Relaxed structures from a DFT study of Br on S's site in free-standing monolayer GaS

They can include metastable forms and reference structures, such as a clean host or a free molecule. Learned potentials proposed many of the starting structures, and made any amorphous part.

A slab (BrGa72S71, charge +1), relaxed in HSE06:
144
Lattice="21.5908 0 0 -10.7954 18.6982 0 0 0 21" pbc="T T F"
S -0.004 2.08 8.216
S 3.61 2.075 8.165
S 7.199 2.079 8.172
S 10.792 2.078 8.171
S 14.386 2.08 8.172
S 17.975 2.076 8.162
S -1.806 5.21 8.162
S 1.801 5.21 8.165
S 5.4 5.198 8.175
S 8.996 5.196 8.17
S 12.591 5.196 8.169
S 16.187 5.198 8.175
S -3.604 8.317 8.172
S -0.003 8.313 8.18
S 3.599 8.317 8.171
S 7.196 8.313 8.17
S 10.793 8.312 8.169
S 14.39 8.313 8.169
S -5.4 11.429 8.171
S -1.802 11.429 8.174
S 1.796 11.429 8.175
S 5.395 11.429 8.172
S 8.993 11.426 8.17
S 12.593 11.426 8.17
S -7.197 14.541 8.172
S -3.6 14.544 8.175
S -0.002 14.545 8.175
S 3.595 14.545 8.175
S 7.192 14.54 8.171
S 10.793 14.539 8.176
S 8.983 17.65 8.165
S -8.988 17.651 8.165
S -5.399 17.66 8.18
S -1.801 17.661 8.175
S 1.797 17.661 8.174
S 5.395 17.661 8.18
Ga 7.203 0.003 9.241
Ga 10.793 0.002 9.241
Ga 14.383 0.003 9.241
Ga 17.983 -0.001 9.232
Ga 1.825 3.135 9.183
Ga 5.416 3.124 9.236
Ga 9 3.122 9.238
Ga 12.585 3.123 9.237
Ga 16.17 3.124 9.235
Ga 19.757 3.137 9.182
Ga -0.003 6.242 9.232
Ga 7.206 6.241 9.238
Ga 10.794 6.237 9.236
Ga 14.38 6.241 9.237
Ga 17.975 6.249 9.235
Ga 3.613 6.25 9.235
Ga 8.996 9.349 9.237
Ga 12.59 9.349 9.236
Ga -1.807 9.358 9.241
Ga 1.802 9.357 9.24
Ga 5.402 9.354 9.237
Ga 16.183 9.355 9.237
Ga -3.601 12.466 9.241
Ga -0.003 12.469 9.241
Ga 3.596 12.467 9.24
Ga 7.195 12.459 9.238
Ga 10.793 12.453 9.238
Ga 14.391 12.459 9.238
Ga -5.397 15.576 9.241
Ga -1.8 15.582 9.242
Ga 1.795 15.583 9.241
Ga 5.392 15.575 9.241
Ga 8.988 15.561 9.236
Ga 12.597 15.562 9.236
Ga -7.191 18.695 9.233
Ga 10.792 18.666 9.183
Ga 2.005 3.239 11.632
Ga 19.579 3.239 11.632
Ga 10.792 18.459 11.632
Ga 7.204 0.001 11.703
Ga 10.793 0.002 11.703
Ga 14.382 0.001 11.702
Ga 5.441 3.128 11.702
Ga 9.005 3.123 11.7
Ga 12.58 3.124 11.7
Ga 16.146 3.127 11.7
Ga -0.003 6.245 11.693
Ga 7.211 6.243 11.7
Ga 10.793 6.238 11.699
Ga 14.376 6.243 11.699
Ga 3.63 6.271 11.701
Ga 17.959 6.269 11.7
Ga 8.997 9.349 11.7
Ga 12.589 9.348 11.699
Ga -1.806 9.359 11.702
Ga 1.802 9.359 11.702
Ga 5.406 9.358 11.7
Ga 16.179 9.358 11.7
Ga 10.793 12.449 11.7
Ga -3.601 12.467 11.703
Ga -0.003 12.469 11.703
Ga 3.596 12.467 11.703
Ga 7.194 12.454 11.7
Ga 14.392 12.455 11.7
Ga 8.979 15.536 11.701
Ga 12.606 15.538 11.702
Ga -5.395 15.576 11.703
Ga -1.8 15.582 11.703
Ga 1.795 15.582 11.703
Ga 5.391 15.575 11.702
Ga -7.189 18.694 11.694
Ga 7.185 18.694 11.693
Br -0.005 2.081 12.838
S 3.623 2.08 12.78
S 7.208 2.079 12.774
S 10.792 2.079 12.771
S 14.377 2.079 12.772
S 17.963 2.08 12.781
S -1.816 5.218 12.781
S 1.813 5.219 12.778
S 5.405 5.201 12.768
S 8.998 5.197 12.769
S 12.589 5.197 12.769
S 16.181 5.201 12.765
S -3.608 8.324 12.772
S -0.002 8.307 12.763
S 3.603 8.324 12.775
S 7.198 8.314 12.769
S 10.793 8.312 12.768
S 14.388 8.314 12.769
S -5.401 11.429 12.771
S -1.801 11.429 12.771
S 1.796 11.428 12.77
S 5.395 11.428 12.77
S 8.993 11.424 12.769
S 12.593 11.424 12.769
S -7.193 14.533 12.775
S -3.6 14.545 12.771
S -0.002 14.545 12.771
S 3.596 14.545 12.77
S 7.187 14.532 12.775
S 10.793 14.533 12.768
S -8.986 17.637 12.78
S 8.981 17.635 12.779
S -5.404 17.663 12.765
S -1.801 17.66 12.771
S 1.797 17.66 12.771
S 5.4 17.663 12.763

A slab (BrGa72S71, net moment 1 μB), relaxed in HSE06:
144
Lattice="21.5908 0 0 -10.7954 18.6982 0 0 0 21" pbc="T T F"
S 17.928 2.028 7.846
S -1.787 5.277 7.844
S 14.369 2.073 7.948
S 16.192 5.197 7.94
S -3.605 8.337 7.948
S -0.051 2.109 8.017
S 7.179 2.078 7.989
S 10.78 2.076 7.966
S 5.391 5.196 7.995
S 8.987 5.195 7.977
S 12.586 5.196 7.952
S 0.009 8.323 7.981
S 3.597 8.302 7.998
S 7.193 8.312 7.987
S 10.789 8.316 7.969
S 14.389 8.32 7.953
S -5.403 11.444 7.968
S -1.798 11.438 7.972
S 1.803 11.429 7.987
S 5.399 11.428 7.994
S 8.994 11.432 7.988
S 12.59 11.436 7.979
S -0.001 14.546 7.982
S 3.601 14.541 7.988
S -7.205 14.561 7.991
S -3.605 14.553 7.987
S 7.205 14.551 8.001
S 10.792 14.551 7.999
S 5.393 17.648 7.983
S -5.412 17.669 8.007
S -1.81 17.662 7.986
S 1.791 17.655 7.973
S 3.561 2.086 8.071
S 1.799 5.169 8.054
S -9.022 17.691 8.074
S 9.02 17.675 8.058
Ga 19.631 3.212 8.923
Ga 10.793 0.003 9.04
Ga 14.385 0.006 9.032
Ga 17.973 0.023 9.037
Ga 8.991 3.117 9.04
Ga 12.586 3.118 9.022
Ga 16.198 3.107 8.991
Ga -3.585 6.236 8.99
Ga -0.028 6.241 9.035
Ga 10.796 6.235 9.03
Ga 14.393 6.235 9.008
Ga 12.595 9.35 9.031
Ga -5.402 9.358 9.023
Ga -1.807 9.356 9.031
Ga 8.996 9.35 9.047
Ga -7.198 12.472 9.043
Ga -3.6 12.469 9.04
Ga -0.001 12.468 9.046
Ga -1.8 15.584 9.049
Ga 1.798 15.584 9.047
Ga 3.603 0 9.107
Ga 7.193 0.003 9.061
Ga -0.019 0.077 9.12
Ga 1.726 3.098 9.116
Ga 5.4 3.128 9.072
Ga 3.606 6.234 9.079
Ga 7.197 6.235 9.052
Ga 5.397 9.349 9.057
Ga 1.8 9.355 9.057
Ga 3.597 12.468 9.057
Ga 7.198 12.469 9.059
Ga 10.795 12.467 9.055
Ga -5.401 15.586 9.062
Ga 5.395 15.581 9.059
Ga 9 15.577 9.083
Ga 12.587 15.577 9.076
Ga 19.703 3.169 11.351
Ga 10.805 0.003 11.502
Ga 14.393 0.011 11.494
Ga 17.988 0.035 11.501
Ga 5.452 3.127 11.528
Ga 9.015 3.117 11.502
Ga 12.6 3.118 11.483
Ga 16.211 3.113 11.452
Ga -3.584 6.222 11.452
Ga -0.032 6.221 11.498
Ga 3.617 6.242 11.538
Ga 7.207 6.238 11.515
Ga 10.804 6.234 11.491
Ga 14.397 6.232 11.468
Ga -5.395 9.345 11.484
Ga -1.808 9.346 11.493
Ga 1.796 9.348 11.516
Ga 9 9.348 11.508
Ga 12.599 9.343 11.493
Ga 5.399 9.351 11.52
Ga -7.186 12.451 11.504
Ga -3.594 12.458 11.503
Ga 0.001 12.464 11.508
Ga 3.597 12.467 11.518
Ga 7.197 12.465 11.521
Ga 10.797 12.456 11.518
Ga 12.615 15.532 11.531
Ga -5.386 15.572 11.525
Ga -1.791 15.579 11.51
Ga 1.802 15.584 11.508
Ga 5.398 15.588 11.518
Ga 8.999 15.563 11.542
Ga -3.583 18.696 11.523
Ga 1.877 3.136 11.59
Ga 10.819 18.624 11.595
Ga -7.165 18.682 11.562
S 14.394 2.088 12.545
S -1.82 5.183 12.549
S 12.604 5.196 12.548
S 16.201 5.192 12.511
S -3.605 8.307 12.545
S 14.398 8.303 12.548
S 3.68 2.078 12.614
S 7.234 2.076 12.59
S 10.81 2.081 12.564
S 17.993 2.105 12.55
S 1.792 5.214 12.598
S 5.416 5.2 12.601
S 9.01 5.195 12.567
S -0.009 8.303 12.562
S 3.599 8.318 12.594
S 7.203 8.313 12.58
S 10.802 8.308 12.564
S -5.391 11.415 12.565
S -1.797 11.421 12.567
S 1.797 11.426 12.58
S 5.397 11.428 12.584
S 8.997 11.421 12.581
S 12.602 11.416 12.569
S -7.175 14.514 12.592
S -3.585 14.533 12.577
S 0.006 14.541 12.575
S 3.599 14.547 12.581
S 7.191 14.54 12.596
S 10.801 14.526 12.604
S -8.953 17.591 12.616
S -5.366 17.644 12.61
S -1.783 17.656 12.577
S 1.806 17.663 12.567
S 5.4 17.674 12.564
S 8.976 17.658 12.602
Br 0.304 1.903 13.156

A slab (BrGa72S71, net moment 1 μB), relaxed in HSE06:
144
Lattice="21.5908 0 0 -10.7954 18.6982 0 0 0 21" pbc="T T F"
S 0.04 2.054 8.111
S 7.207 2.074 8.149
S 17.968 2.061 8.097
S -1.797 5.224 8.097
S -7.188 14.536 8.149
S 3.616 2.072 8.159
S 10.802 2.076 8.155
S 14.395 2.079 8.15
S 1.806 5.191 8.164
S 5.405 5.193 8.15
S 9.001 5.193 8.15
S 12.599 5.192 8.16
S 16.196 5.193 8.184
S -3.599 8.309 8.15
S 0.001 8.313 8.164
S 3.601 8.309 8.152
S 7.2 8.31 8.151
S 10.799 8.308 8.152
S 14.398 8.308 8.16
S -5.393 11.422 8.155
S -1.796 11.423 8.158
S 1.802 11.425 8.153
S 5.4 11.426 8.153
S 8.998 11.424 8.151
S 12.598 11.423 8.15
S -3.593 14.539 8.154
S 0.005 14.54 8.154
S 3.602 14.541 8.153
S 7.2 14.542 8.152
S 10.799 14.537 8.15
S -8.982 17.647 8.159
S -5.389 17.654 8.155
S -1.793 17.656 8.154
S 1.804 17.658 8.158
S 5.396 17.657 8.164
S 9.002 17.656 8.164
Ga 19.787 3.119 9.11
Ga 0.011 0.002 9.189
Ga 10.802 0 9.221
Ga 14.393 0.016 9.225
Ga 17.99 0.016 9.21
Ga 1.804 3.106 9.188
Ga 5.42 3.119 9.216
Ga 9.007 3.116 9.217
Ga 12.607 3.111 9.224
Ga 16.218 3.118 9.249
Ga -3.588 6.211 9.249
Ga -0.015 6.227 9.21
Ga 3.611 6.236 9.219
Ga 7.207 6.233 9.216
Ga 10.802 6.23 9.219
Ga 14.393 6.233 9.235
Ga -5.387 9.341 9.224
Ga -1.814 9.343 9.225
Ga 5.402 9.348 9.217
Ga 9.001 9.346 9.216
Ga 12.6 9.345 9.219
Ga 1.801 9.35 9.221
Ga -7.191 12.456 9.217
Ga -3.595 12.46 9.221
Ga 0.002 12.463 9.221
Ga 3.599 12.465 9.219
Ga 7.2 12.463 9.217
Ga 10.8 12.457 9.216
Ga -5.39 15.573 9.218
Ga -1.793 15.578 9.219
Ga 1.803 15.582 9.221
Ga 5.398 15.58 9.222
Ga 9 15.569 9.219
Ga 12.604 15.561 9.216
Ga -7.182 18.69 9.218
Ga -3.587 18.696 9.218
Ga 19.126 3.501 11.385
Ga 1.921 3.171 11.648
Ga 10.809 18.566 11.648
Ga 10.8 -0.001 11.683
Ga 14.389 0.015 11.689
Ga 17.988 0.027 11.672
Ga 5.439 3.121 11.677
Ga 9.007 3.116 11.678
Ga 12.592 3.112 11.688
Ga 16.171 3.125 11.705
Ga -0.026 6.223 11.672
Ga 3.619 6.248 11.68
Ga 7.207 6.236 11.678
Ga 10.796 6.232 11.68
Ga 14.38 6.241 11.695
Ga 17.974 6.248 11.704
Ga -1.814 9.346 11.689
Ga 9 9.347 11.678
Ga 12.595 9.349 11.68
Ga -5.395 9.353 11.688
Ga 1.798 9.35 11.681
Ga 5.402 9.35 11.679
Ga -7.192 12.457 11.678
Ga -3.595 12.462 11.683
Ga 0.002 12.464 11.681
Ga 3.598 12.466 11.681
Ga 7.198 12.461 11.679
Ga 10.798 12.456 11.678
Ga 12.611 15.543 11.677
Ga -5.389 15.573 11.68
Ga -1.793 15.578 11.681
Ga 1.802 15.581 11.681
Ga 5.396 15.582 11.681
Ga 8.993 15.557 11.68
Ga -7.179 18.688 11.678
Ga -3.586 18.695 11.68
S 3.64 2.075 12.746
S 10.789 2.075 12.75
S 1.809 5.201 12.74
S 5.408 5.195 12.746
S 8.996 5.193 12.746
S 0.002 8.305 12.736
S 3.603 8.314 12.749
S 7.2 8.311 12.745
S 10.794 8.311 12.746
S -5.398 11.434 12.75
S -1.794 11.43 12.749
S 1.802 11.426 12.749
S 5.4 11.426 12.745
S 8.997 11.424 12.745
S 12.596 11.427 12.746
S -3.592 14.542 12.748
S 0.004 14.541 12.748
S 3.601 14.541 12.749
S 7.196 14.537 12.75
S 10.8 14.534 12.747
S -8.973 17.624 12.746
S 8.994 17.648 12.74
S -5.388 17.654 12.747
S -1.795 17.655 12.748
S 1.799 17.654 12.749
S 5.403 17.66 12.736
S 7.213 2.073 12.75
S 14.356 2.07 12.783
S 17.962 2.062 12.789
S -1.8 5.228 12.789
S 12.581 5.193 12.753
S 16.166 5.21 12.768
S -3.611 8.347 12.782
S 14.388 8.322 12.753
S -7.185 14.531 12.75
Br 0.071 2.037 12.903

A slab (BrGa72S71, charge -1), relaxed in HSE06:
144
Lattice="21.5908 0 0 -10.7954 18.6982 0 0 0 21" pbc="T T F"
S 0.124 2.006 8.017
S 3.645 2.068 8.198
S 7.222 2.074 8.205
S 10.811 2.08 8.235
S 14.4 2.083 8.22
S 17.984 2.069 8.19
S -1.796 5.206 8.19
S 1.8 5.193 8.223
S 5.409 5.196 8.202
S 9.007 5.194 8.22
S -3.6 8.303 8.22
S -0.007 8.317 8.237
S 3.596 8.311 8.211
S 7.201 8.311 8.214
S 10.804 8.306 8.228
S -5.392 11.412 8.235
S -1.798 11.419 8.236
S 1.799 11.428 8.215
S 5.397 11.427 8.214
S 8.998 11.423 8.214
S 12.6 11.418 8.22
S -7.181 14.524 8.205
S -3.589 14.534 8.217
S 0.004 14.541 8.219
S 3.597 14.543 8.215
S 7.196 14.545 8.211
S 10.799 14.533 8.202
S -8.965 17.624 8.199
S -5.375 17.646 8.202
S -1.787 17.656 8.217
S 1.807 17.662 8.236
S 5.388 17.662 8.237
S 8.998 17.66 8.224
S 12.606 5.189 8.254
S 16.2 5.19 8.305
S 14.404 8.303 8.254
Ga 0.029 0.027 9.198
Ga -1.669 3.042 9.247
Ga 1.79 3.078 9.198
Ga 10.806 0.002 9.292
Ga 14.397 0.041 9.304
Ga 17.986 0.039 9.285
Ga 5.429 3.119 9.265
Ga 9.014 3.115 9.285
Ga 12.635 3.099 9.31
Ga -0.037 6.219 9.285
Ga 3.603 6.229 9.27
Ga 7.205 6.231 9.276
Ga 10.808 6.226 9.298
Ga 14.403 6.227 9.34
Ga -5.362 9.323 9.31
Ga -1.833 9.326 9.303
Ga 1.79 9.349 9.284
Ga 5.395 9.347 9.275
Ga 9.003 9.346 9.282
Ga 12.607 9.342 9.298
Ga -7.187 12.451 9.285
Ga -3.595 12.456 9.292
Ga -0.001 12.462 9.287
Ga 3.594 12.468 9.279
Ga 7.197 12.469 9.276
Ga 10.801 12.459 9.277
Ga -5.388 15.57 9.274
Ga -1.792 15.578 9.283
Ga 1.802 15.585 9.287
Ga 5.394 15.59 9.284
Ga 9.001 15.58 9.271
Ga 12.608 15.554 9.266
Ga -7.175 18.686 9.254
Ga -3.583 18.696 9.274
Ga 16.272 3.124 9.385
Ga 18.026 6.161 9.385
Ga 18.844 3.663 11.315
Ga 7.202 -0.001 11.736
Ga 17.973 0.061 11.747
Ga 5.429 3.122 11.723
Ga 8.998 3.116 11.744
Ga 1.874 3.157 11.668
Ga -0.062 6.219 11.747
Ga 3.604 6.24 11.729
Ga 7.198 6.233 11.737
Ga 5.393 9.349 11.736
Ga 8.997 9.349 11.743
Ga 1.787 9.353 11.741
Ga -7.195 12.465 11.744
Ga -0.001 12.467 11.747
Ga 3.592 12.469 11.74
Ga 7.195 12.469 11.736
Ga 10.795 12.464 11.738
Ga -5.394 15.578 11.736
Ga -1.798 15.581 11.744
Ga 1.797 15.582 11.747
Ga 5.388 15.591 11.742
Ga 8.992 15.573 11.729
Ga 12.605 15.552 11.724
Ga 10.798 18.614 11.668
Ga -7.186 18.692 11.712
Ga 10.794 0 11.753
Ga 14.384 0.029 11.774
Ga 12.598 3.1 11.777
Ga 16.157 3.114 11.826
Ga 10.793 6.229 11.757
Ga 14.378 6.242 11.797
Ga -3.614 6.266 11.826
Ga -1.829 9.343 11.774
Ga -5.382 9.355 11.777
Ga 12.596 9.354 11.757
Ga -3.599 12.467 11.753
S 3.626 2.08 12.768
S 7.199 2.074 12.807
S 10.769 2.073 12.822
S 1.805 5.187 12.772
S 5.399 5.194 12.799
S 8.983 5.194 12.814
S 12.564 5.19 12.84
S 0.006 8.321 12.806
S 3.598 8.31 12.802
S 7.193 8.312 12.803
S 10.787 8.315 12.817
S 14.382 8.339 12.84
S -1.795 11.444 12.818
S 1.802 11.431 12.811
S 5.397 11.427 12.801
S 8.993 11.429 12.803
S 12.589 11.438 12.814
S -5.406 11.452 12.822
S -7.192 14.544 12.808
S -0.002 14.544 12.813
S 3.596 14.539 12.811
S 7.197 14.544 12.803
S 10.797 14.542 12.8
S -3.6 14.552 12.811
S -8.984 17.635 12.768
S 1.786 17.647 12.818
S 5.392 17.649 12.807
S -5.398 17.66 12.796
S -1.807 17.656 12.811
S 9.005 17.658 12.773
S 14.311 2.049 12.918
S 17.948 2.044 12.886
S -1.792 5.25 12.885
S 16.145 5.222 12.878
S -3.615 8.396 12.918
Br 0.087 2.027 12.983

A slab (BrGa72S71, charge +1), relaxed in rev-vdW-DF2:
144
Lattice="21.6599 0 0 -10.83 18.7581 0 0 0 21" pbc="T T F"
S 3.626 2.081 8.125
S 7.226 2.084 8.138
S 10.83 2.083 8.139
S 14.434 2.084 8.136
S 18.035 2.081 8.128
S -1.81 5.225 8.128
S 1.811 5.226 8.132
S 5.422 5.214 8.138
S 9.027 5.211 8.137
S 12.632 5.212 8.137
S 16.238 5.214 8.137
S -3.612 8.343 8.137
S 0 8.342 8.14
S 3.613 8.343 8.136
S 7.222 8.339 8.138
S 10.83 8.337 8.137
S 14.438 8.339 8.137
S -5.414 11.464 8.139
S -1.805 11.465 8.142
S 1.805 11.465 8.143
S 5.414 11.464 8.139
S 9.024 11.461 8.137
S 12.636 11.461 8.137
S -7.216 14.584 8.136
S -3.608 14.589 8.143
S 0 14.589 8.144
S 3.608 14.589 8.142
S 7.216 14.585 8.137
S 10.83 14.582 8.137
S -9.014 17.704 8.129
S -5.411 17.714 8.141
S -1.803 17.715 8.142
S 1.804 17.715 8.142
S 5.411 17.714 8.141
S 9.015 17.704 8.128
S 0 2.084 8.157
Ga 7.229 0 9.233
Ga 10.83 0.001 9.235
Ga 14.432 0 9.232
Ga 1.83 3.138 9.164
Ga 5.436 3.134 9.225
Ga 9.032 3.131 9.231
Ga 12.628 3.131 9.231
Ga 16.222 3.135 9.225
Ga 19.832 3.14 9.165
Ga -0.001 6.266 9.22
Ga 3.63 6.269 9.226
Ga 7.232 6.259 9.231
Ga 10.83 6.256 9.232
Ga 14.428 6.26 9.23
Ga 18.032 6.268 9.225
Ga -1.809 9.386 9.233
Ga 1.81 9.386 9.233
Ga 5.422 9.383 9.232
Ga 9.028 9.377 9.232
Ga 12.632 9.377 9.231
Ga 16.238 9.383 9.231
Ga -3.61 12.505 9.235
Ga 0 12.507 9.237
Ga 3.611 12.505 9.235
Ga 7.22 12.497 9.231
Ga 10.83 12.492 9.23
Ga 14.44 12.497 9.231
Ga -5.412 15.624 9.232
Ga -1.803 15.631 9.237
Ga 1.803 15.631 9.236
Ga 5.411 15.624 9.232
Ga 9.021 15.608 9.225
Ga 12.639 15.607 9.225
Ga 10.83 18.731 9.164
Ga -7.209 18.753 9.219
Ga 7.21 18.752 9.219
Ga 2.003 3.238 11.615
Ga 19.655 3.242 11.615
Ga 10.831 18.529 11.614
Ga 7.229 -0.001 11.693
Ga 10.83 0 11.696
Ga 14.432 0 11.692
Ga 5.46 3.138 11.689
Ga 9.036 3.132 11.692
Ga 12.624 3.132 11.692
Ga 16.199 3.138 11.688
Ga -0.001 6.267 11.678
Ga 3.644 6.287 11.689
Ga 7.235 6.261 11.692
Ga 10.83 6.257 11.693
Ga 14.425 6.262 11.692
Ga 18.016 6.287 11.688
Ga -1.808 9.386 11.693
Ga 1.809 9.386 11.693
Ga 5.424 9.386 11.693
Ga 9.028 9.377 11.693
Ga 12.632 9.377 11.693
Ga 16.235 9.386 11.692
Ga -3.61 12.505 11.696
Ga 0 12.508 11.697
Ga 3.61 12.505 11.696
Ga 7.219 12.493 11.692
Ga 10.83 12.487 11.691
Ga 14.441 12.493 11.692
Ga -5.411 15.625 11.693
Ga -1.803 15.631 11.697
Ga 1.803 15.631 11.697
Ga 5.411 15.625 11.693
Ga 9.013 15.586 11.688
Ga 12.648 15.584 11.688
Ga -7.207 18.753 11.678
Ga 7.209 18.75 11.677
S 3.635 2.086 12.789
S 7.232 2.084 12.79
S 10.83 2.085 12.789
S 14.428 2.084 12.79
S 18.025 2.085 12.786
S -1.819 5.231 12.787
S 1.818 5.23 12.782
S 5.425 5.216 12.785
S 9.028 5.212 12.788
S 12.632 5.212 12.787
S 16.235 5.216 12.784
S -3.616 8.347 12.79
S 0 8.332 12.782
S 3.615 8.348 12.792
S 7.223 8.339 12.788
S 10.83 8.337 12.788
S 14.437 8.339 12.788
S -5.416 11.463 12.789
S -1.805 11.463 12.79
S 1.805 11.463 12.789
S 5.416 11.463 12.79
S 9.025 11.46 12.788
S 12.635 11.46 12.787
S -7.214 14.579 12.791
S -3.611 14.59 12.789
S 0 14.59 12.791
S 3.611 14.59 12.789
S 7.214 14.58 12.79
S 10.83 14.579 12.784
S -9.013 17.693 12.784
S -5.42 17.718 12.78
S -1.805 17.716 12.79
S 1.806 17.716 12.789
S 5.42 17.719 12.781
S 9.015 17.694 12.785
Br 0.001 2.084 12.875

A slab (BrGa72S71, net moment 1 μB), relaxed in rev-vdW-DF2:
144
Lattice="21.6599 0 0 -10.83 18.7581 0 0 0 21" pbc="T T F"
S 0.057 2.051 8.092
S 18.026 2.072 8.132
S -1.807 5.237 8.13
S 3.636 2.078 8.166
S 7.233 2.082 8.17
S 10.837 2.084 8.183
S 14.441 2.087 8.186
S 1.807 5.216 8.177
S 5.422 5.212 8.168
S 9.031 5.21 8.175
S 12.64 5.209 8.191
S 16.248 5.208 8.22
S -3.612 8.334 8.185
S -0.002 8.341 8.189
S 3.61 8.339 8.171
S 7.222 8.338 8.173
S 10.833 8.335 8.179
S 14.443 8.333 8.191
S -5.412 11.457 8.183
S -1.804 11.461 8.184
S 1.805 11.464 8.176
S 5.414 11.464 8.175
S 9.025 11.461 8.174
S 12.637 11.458 8.177
S -7.212 14.579 8.171
S -3.606 14.585 8.178
S 0.002 14.589 8.18
S 3.61 14.59 8.177
S 7.219 14.589 8.174
S 10.831 14.583 8.171
S -9.008 17.696 8.168
S -5.404 17.709 8.172
S -1.799 17.714 8.178
S 1.808 17.717 8.185
S 5.411 17.716 8.192
S 9.021 17.711 8.18
Ga 0.013 0.001 9.206
Ga -1.783 3.115 9.165
Ga 1.811 3.114 9.203
Ga 7.229 -0.001 9.265
Ga 10.834 0.001 9.274
Ga 14.436 0.014 9.281
Ga 18.044 0.02 9.264
Ga 5.438 3.131 9.259
Ga 9.035 3.127 9.267
Ga 12.646 3.123 9.281
Ga 16.272 3.127 9.309
Ga -3.597 6.229 9.308
Ga -0.02 6.248 9.261
Ga 3.621 6.258 9.261
Ga 7.228 6.254 9.263
Ga 10.835 6.251 9.273
Ga 14.439 6.253 9.294
Ga -5.407 9.372 9.28
Ga -1.819 9.375 9.279
Ga 1.805 9.382 9.269
Ga 5.417 9.38 9.263
Ga 9.029 9.377 9.266
Ga 12.638 9.375 9.273
Ga -7.216 12.496 9.269
Ga -3.609 12.501 9.273
Ga 0 12.504 9.272
Ga 3.608 12.507 9.268
Ga 7.22 12.503 9.265
Ga 10.832 12.497 9.266
Ga -5.41 15.623 9.266
Ga -1.801 15.629 9.27
Ga 1.806 15.633 9.273
Ga 5.413 15.63 9.272
Ga 9.026 15.619 9.264
Ga 12.643 15.609 9.261
Ga -7.206 18.75 9.255
Ga 19.176 3.519 11.445
Ga 7.226 -0.001 11.726
Ga 10.83 0 11.734
Ga 14.431 0.011 11.743
Ga 18.04 0.027 11.726
Ga 5.447 3.133 11.718
Ga 9.029 3.127 11.727
Ga 12.626 3.123 11.742
Ga 1.925 3.193 11.662
Ga -0.028 6.248 11.722
Ga 3.628 6.271 11.72
Ga 7.227 6.256 11.724
Ga 10.828 6.253 11.733
Ga -5.417 9.388 11.741
Ga -1.819 9.382 11.741
Ga 1.802 9.384 11.727
Ga 5.417 9.382 11.724
Ga 9.026 9.378 11.726
Ga 12.633 9.38 11.733
Ga -7.219 12.501 11.728
Ga -3.61 12.505 11.734
Ga -0.001 12.507 11.731
Ga 3.607 12.507 11.728
Ga 7.218 12.502 11.725
Ga 10.83 12.497 11.726
Ga -5.411 15.627 11.726
Ga -1.803 15.631 11.73
Ga 1.803 15.632 11.732
Ga 5.409 15.632 11.729
Ga 9.018 15.607 11.724
Ga 12.645 15.6 11.72
Ga 10.832 18.621 11.664
Ga -7.21 18.752 11.713
Ga 16.218 3.13 11.769
Ga 14.425 6.261 11.752
Ga 18.034 6.275 11.767
S 3.634 2.086 12.804
S 7.226 2.082 12.821
S 10.816 2.082 12.828
S 1.814 5.217 12.802
S 5.42 5.213 12.815
S 9.021 5.211 12.821
S 12.619 5.211 12.834
S 0.003 8.338 12.812
S 3.612 8.342 12.819
S 7.219 8.338 12.816
S 10.825 8.339 12.823
S 14.432 8.351 12.834
S -5.42 11.475 12.828
S -1.803 11.47 12.826
S 1.806 11.464 12.822
S 5.414 11.463 12.817
S 9.023 11.462 12.818
S 12.633 11.466 12.822
S -7.215 14.585 12.822
S -3.61 14.593 12.822
S -0.001 14.59 12.823
S 3.609 14.588 12.824
S 7.216 14.584 12.822
S 10.831 14.584 12.818
S -9.015 17.695 12.806
S -5.416 17.716 12.815
S -1.808 17.714 12.822
S 1.799 17.71 12.828
S 5.416 17.713 12.815
S 9.024 17.705 12.806
Br 0.022 2.072 12.908
S 14.395 2.075 12.863
S 18.013 2.058 12.882
S 16.219 5.226 12.852
S -1.8 5.257 12.88
S -3.624 8.381 12.861
